Relaxed crystal structures

Er2Pd6Be (Fm-3m), relaxed in r2SCAN:
{"group": "Fm-3m", "cell": {"a": 8.319}, "sites": [["Er", "8c", 0.25, 0.25, 0.25], ["Pd", "24e", 0.2616, 0, 0], ["Be", "4a", 0, 0, 0]]}

Pd2Be (I4/mmm), relaxed in r2SCAN:
{"group": "I4/mmm", "cell": {"a": 2.754, "c": 9.789}, "sites": [["Be", "2a", 0, 0, 0], ["Pd", "4e", 0, 0, 0.3563]]}

Th2Pd6Be (Fm-3m), relaxed in r2SCAN:
{"group": "Fm-3m", "cell": {"a": 8.611}, "sites": [["Th", "8c", 0.25, 0.25, 0.25], ["Pd", "24e", 0.2645, 0, 0], ["Be", "4a", 0, 0, 0]]}

La2Pd6Be (Fm-3m), relaxed in r2SCAN:
{"group": "Fm-3m", "cell": {"a": 8.603}, "sites": [["La", "8c", 0.25, 0.25, 0.25], ["Pd", "24e", 0.263, 0, 0], ["Be", "4a", 0, 0, 0]]}

Sc2Pd6Be (Fm-3m), relaxed in r2SCAN:
{"group": "Fm-3m", "cell": {"a": 8.165}, "sites": [["Sc", "8c", 0.25, 0.25, 0.25], ["Pd", "24e", 0.2612, 0, 0], ["Be", "4a", 0, 0, 0]]}

Mg4Pd5Be (Cmmm), relaxed in r2SCAN:
{"group": "Cmmm", "cell": {"a": 4.485, "b": 22.262, "c": 2.966}, "sites": [["Mg", "4i", 0, 0.1932, 0], ["Mg", "4i", 0, 0.4, 0], ["Pd", "2c", 0.5, 0, 0.5], ["Pd", "4j", 0, 0.0843, 0.5], ["Pd", "4j", 0, 0.2967, 0.5], ["Be", "2a", 0, 0, 0]]}

Pd3BeAl2 (Cmmm), relaxed in PBEsol:
{"group": "Cmmm", "cell": {"a": 4.24, "b": 12.652, "c": 2.936}, "sites": [["Be", "2a", 0, 0, 0], ["Pd", "2c", 0.5, 0, 0.5], ["Pd", "4j", 0, 0.1542, 0.5], ["Al", "4i", 0, 0.331, 0]]}

Mg2Pd9Be7 (Cmmm), relaxed in r2SCAN:
{"group": "Cmmm", "cell": {"a": 4.13, "b": 37.563, "c": 2.831}, "sites": [["Be", "2a", 0, 0, 0], ["Pd", "2c", 0.5, 0, 0.5], ["Be", "4i", 0, 0.4482, 0], ["Pd", "4j", 0, 0.0517, 0.5], ["Be", "4i", 0, 0.1047, 0], ["Pd", "4j", 0, 0.397, 0.5], ["Be", "4i", 0, 0.3443, 0], ["Pd", "4j", 0, 0.1545, 0.5], ["Mg", "4i", 0, 0.2235, 0], ["Pd", "4j", 0, 0.2939, 0.5]]}

Pd9Be7Al2 (Cmmm), relaxed in r2SCAN:
{"group": "Cmmm", "cell": {"a": 4.091, "b": 36.598, "c": 2.853}, "sites": [["Be", "2a", 0, 0, 0], ["Pd", "2c", 0.5, 0, 0.5], ["Be", "4i", 0, 0.4469, 0], ["Pd", "4j", 0, 0.0529, 0.5], ["Be", "4i", 0, 0.1067, 0], ["Pd", "4j", 0, 0.3941, 0.5], ["Be", "4i", 0, 0.3408, 0], ["Pd", "4j", 0, 0.159, 0.5], ["Al", "4i", 0, 0.2228, 0], ["Pd", "4j", 0, 0.2872, 0.5]]}

Pd13Be11Al2 (Cmmm), relaxed in r2SCAN:
{"group": "Cmmm", "cell": {"a": 4.063, "b": 52.575, "c": 2.835}, "sites": [["Be", "2a", 0, 0, 0], ["Pd", "2c", 0.5, 0, 0.5], ["Be", "4i", 0, 0.4628, 0], ["Pd", "4j", 0, 0.0373, 0.5], ["Be", "4i", 0, 0.0746, 0], ["Pd", "4j", 0, 0.4255, 0.5], ["Be", "4i", 0, 0.3882, 0], ["Pd", "4j", 0, 0.1118, 0.5], ["Be", "4i", 0, 0.1495, 0], ["Pd", "4j", 0, 0.3511, 0.5], ["Be", "4i", 0, 0.3139, 0], ["Pd", "4j", 0, 0.1861, 0.5], ["Al", "4i", 0, 0.2312, 0], ["Pd", "4j", 0, 0.2764, 0.5]]}

Pd13Be11Ga2 (Cmmm), relaxed in PBEsol:
{"group": "Cmmm", "cell": {"a": 4.018, "b": 52.922, "c": 2.818}, "sites": [["Be", "2a", 0, 0, 0], ["Pd", "2c", 0.5, 0, 0.5], ["Be", "4i", 0, 0.4631, 0], ["Pd", "4j", 0, 0.037, 0.5], ["Be", "4i", 0, 0.0739, 0], ["Pd", "4j", 0, 0.4261, 0.5], ["Be", "4i", 0, 0.3893, 0], ["Pd", "4j", 0, 0.1108, 0.5], ["Be", "4i", 0, 0.1482, 0], ["Pd", "4j", 0, 0.3524, 0.5], ["Be", "4i", 0, 0.3158, 0], ["Pd", "4j", 0, 0.1841, 0.5], ["Ga", "4i", 0, 0.2315, 0], ["Pd", "4j", 0, 0.2789, 0.5]]}

Pd13Be11Ga2 (Cmmm), relaxed in r2SCAN:
{"group": "Cmmm", "cell": {"a": 4.04, "b": 53.183, "c": 2.832}, "sites": [["Be", "2a", 0, 0, 0], ["Pd", "2c", 0.5, 0, 0.5], ["Be", "4i", 0, 0.4631, 0], ["Pd", "4j", 0, 0.037, 0.5], ["Be", "4i", 0, 0.0739, 0], ["Pd", "4j", 0, 0.4261, 0.5], ["Be", "4i", 0, 0.3893, 0], ["Pd", "4j", 0, 0.1108, 0.5], ["Be", "4i", 0, 0.1483, 0], ["Pd", "4j", 0, 0.3524, 0.5], ["Be", "4i", 0, 0.3158, 0], ["Pd", "4j", 0, 0.1842, 0.5], ["Ga", "4i", 0, 0.2315, 0], ["Pd", "4j", 0, 0.2788, 0.5]]}

Pd13Be11Zn2 (Cmmm), relaxed in PBEsol:
{"group": "Cmmm", "cell": {"a": 4.036, "b": 52.914, "c": 2.779}, "sites": [["Be", "2a", 0, 0, 0], ["Pd", "2c", 0.5, 0, 0.5], ["Be", "4i", 0, 0.4628, 0], ["Pd", "4j", 0, 0.0373, 0.5], ["Be", "4i", 0, 0.0745, 0], ["Pd", "4j", 0, 0.4255, 0.5], ["Be", "4i", 0, 0.3884, 0], ["Pd", "4j", 0, 0.1117, 0.5], ["Be", "4i", 0, 0.1497, 0], ["Pd", "4j", 0, 0.3514, 0.5], ["Be", "4i", 0, 0.3142, 0], ["Pd", "4j", 0, 0.1857, 0.5], ["Zn", "4i", 0, 0.2333, 0], ["Pd", "4j", 0, 0.2782, 0.5]]}

Pd13Be11Ga2 (P4/mmm), relaxed in r2SCAN:
{"group": "P4/mmm", "cell": {"a": 2.814, "c": 38.241}, "sites": [["Pd", "1a", 0, 0, 0], ["Ga", "2h", 0.5, 0.5, 0.0473], ["Pd", "2g", 0, 0, 0.0949], ["Be", "2h", 0.5, 0.5, 0.132], ["Pd", "2g", 0, 0, 0.1695], ["Be", "2h", 0.5, 0.5, 0.2062], ["Pd", "2g", 0, 0, 0.2432], ["Be", "2h", 0.5, 0.5, 0.2799], ["Pd", "2g", 0, 0, 0.3167], ["Be", "2h", 0.5, 0.5, 0.3533], ["Pd", "2g", 0, 0, 0.39], ["Be", "2h", 0.5, 0.5, 0.4267], ["Pd", "2g", 0, 0, 0.4633], ["Be", "1d", 0.5, 0.5, 0.5]]}

Pd13Be11Ga2 (Immm), relaxed in r2SCAN:
{"group": "Immm", "cell": {"a": 3.971, "b": 53.577, "c": 2.875}, "sites": [["Be", "2a", 0, 0, 0], ["Pd", "2d", 0.5, 0, 0.5], ["Be", "4h", 0, 0.4635, 0.5], ["Pd", "4h", 0, 0.0366, 0.5], ["Be", "4g", 0, 0.0732, 0], ["Pd", "4g", 0, 0.427, 0], ["Be", "4h", 0, 0.3905, 0.5], ["Pd", "4h", 0, 0.1096, 0.5], ["Be", "4g", 0, 0.1469, 0], ["Pd", "4g", 0, 0.3541, 0], ["Be", "4h", 0, 0.318, 0.5], ["Pd", "4h", 0, 0.1823, 0.5], ["Ga", "4g", 0, 0.2319, 0], ["Pd", "4g", 0, 0.2816, 0]]}
